Relaxed point defects in HgIn4As4Se (R3m)

Each is one defect in a periodic cell, named by the atoms that it adds and removes. Nearby atoms may have rearranged, and its site needn't be the most stable one. Unless it was free, the lattice is the bulk crystal's, which may come from another functional.

As in place of one Se atom (As65Hg16In64Se15, charge -1), relaxed in r2SCAN+rVV10:
160
Lattice="-17.2171 0 0 -8.6085 -14.9104 0 -8.6085 4.9701 17.6427" pbc="T T T"
Hg -23.67 -11.179 0.008
Hg -10.78 -11.18 0.008
Hg -8.612 -7.46 0.003
Hg -19.379 -3.745 0.007
Hg -15.07 -3.745 0.009
Hg -10.767 -3.734 0.003
Hg -6.464 -3.731 0.004
Hg -12.908 0.001 0.008
Hg -4.328 0 0.007
Hg -0.008 -0.004 0.004
As -19.387 -11.194 2.543
As -15.05 -11.194 2.549
As -23.676 -11.187 2.571
As -10.761 -11.186 2.571
As -21.508 -7.465 2.557
As -12.926 -7.464 2.557
As -8.608 -7.459 2.568
As -17.217 -7.435 2.551
As -19.368 -3.726 2.57
As -15.067 -3.726 2.572
As -10.763 -3.727 2.568
As -6.453 -3.727 2.569
As -17.219 -0.002 2.566
As -12.916 -0.001 2.571
As -8.609 0.014 2.557
As -4.303 0 2.57
In -25.827 -12.428 3.417
In -21.519 -12.425 3.421
In -17.219 -12.401 3.409
In -12.916 -12.425 3.422
In -23.662 -8.698 3.409
In -19.346 -8.714 3.407
In -15.086 -8.712 3.41
In -10.77 -8.697 3.411
In -21.517 -4.983 3.409
In -17.217 -4.972 3.425
In -12.915 -4.982 3.409
In -8.608 -4.972 3.413
In -19.37 -1.244 3.418
In -15.066 -1.243 3.418
In -10.754 -1.237 3.41
In -6.463 -1.236 3.41
As -25.826 -12.432 6.063
As -21.525 -12.428 6.07
As -17.218 -12.426 6.061
As -12.911 -12.427 6.071
As -23.672 -8.7 6.059
As -19.369 -8.699 6.06
As -15.065 -8.699 6.062
As -10.762 -8.699 6.06
As -21.52 -4.972 6.059
As -17.217 -4.966 6.073
As -12.914 -4.972 6.059
As -8.609 -4.971 6.064
As -19.365 -1.239 6.064
As -15.07 -1.24 6.064
As -10.761 -1.242 6.06
As -6.457 -1.241 6.06
In -25.824 -9.946 6.924
In -21.518 -9.941 6.937
In -17.216 -9.942 6.936
In -12.914 -9.941 6.938
In -23.671 -6.216 6.936
In -19.368 -6.218 6.937
In -15.065 -6.217 6.937
In -10.762 -6.215 6.937
In -21.518 -2.485 6.925
In -17.217 -2.484 6.945
In -12.916 -2.485 6.926
In -8.608 -2.484 6.937
In -19.369 1.242 6.944
In -15.065 1.242 6.944
In -10.759 1.243 6.937
In -6.458 1.243 6.937
As -25.825 -9.951 9.563
As -21.521 -9.939 9.581
As -17.216 -9.941 9.58
As -12.911 -9.938 9.582
As -23.673 -6.213 9.577
As -19.37 -6.214 9.581
As -15.062 -6.213 9.581
As -10.758 -6.213 9.577
As -21.513 -2.481 9.565
As -17.216 -2.483 9.585
As -12.92 -2.482 9.565
As -8.607 -2.487 9.578
As -19.367 1.242 9.585
As -15.064 1.242 9.585
As -10.759 1.24 9.581
As -6.457 1.24 9.581
In -25.824 -7.47 10.441
In -23.661 -3.723 10.443
In -10.77 -3.723 10.443
In -27.975 -11.183 10.455
In -23.673 -11.183 10.455
In -19.369 -11.185 10.455
In -15.062 -11.185 10.455
In -21.523 -7.455 10.461
In -17.215 -7.455 10.455
In -12.908 -7.454 10.462
In -19.369 -3.728 10.454
In -15.063 -3.728 10.455
In -21.52 -0.002 10.455
In -17.215 0 10.46
In -12.911 -0.003 10.455
In -8.607 -0.005 10.462
As -27.975 -11.179 13.093
As -23.672 -11.179 13.093
As -19.367 -11.184 13.095
As -15.062 -11.183 13.095
As -25.824 -7.466 13.069
As -21.527 -7.451 13.099
As -17.215 -7.455 13.095
As -12.904 -7.451 13.1
As -23.665 -3.724 13.072
As -19.37 -3.728 13.092
As -15.059 -3.729 13.093
As -10.765 -3.724 13.072
As -21.521 -0.003 13.093
As -17.214 0 13.097
As -12.907 -0.004 13.094
As -8.606 -0.008 13.1
In -19.372 -8.696 13.945
In -15.058 -8.695 13.946
In -25.823 -4.975 13.914
In -17.215 -4.966 13.944
In -19.367 -1.244 13.946
In -15.061 -1.244 13.947
In -21.515 2.482 13.944
In -17.214 2.486 13.946
In -12.914 2.481 13.943
In -8.605 2.478 13.946
In -27.968 -8.697 13.962
In -23.68 -8.697 13.962
In -21.524 -4.965 13.961
In -12.905 -4.964 13.963
In -23.668 -1.252 13.962
In -10.759 -1.252 13.963
Se -32.286 -8.698 16.546
Se -19.373 -8.699 16.546
As -25.825 -4.967 16.476
Se -17.221 -4.972 16.544
Se -19.374 -1.246 16.547
Se -15.061 -1.245 16.547
Se -25.828 2.486 16.547
Se -21.525 2.486 16.544
Se -17.22 2.491 16.547
Se -12.914 2.486 16.544
Se -28 -8.683 16.557
Se -23.664 -8.688 16.557
Se -30.134 -4.988 16.557
Se -21.526 -4.991 16.556
Se -27.957 -1.235 16.558
Se -23.688 -1.233 16.556
Hg -25.84 -9.913 17.629
Hg -27.803 -6.106 17.612
Hg -23.861 -6.121 17.62
Hg -25.826 -2.694 17.624
Hg -30.105 -2.503 17.629
Hg -21.553 -2.509 17.629
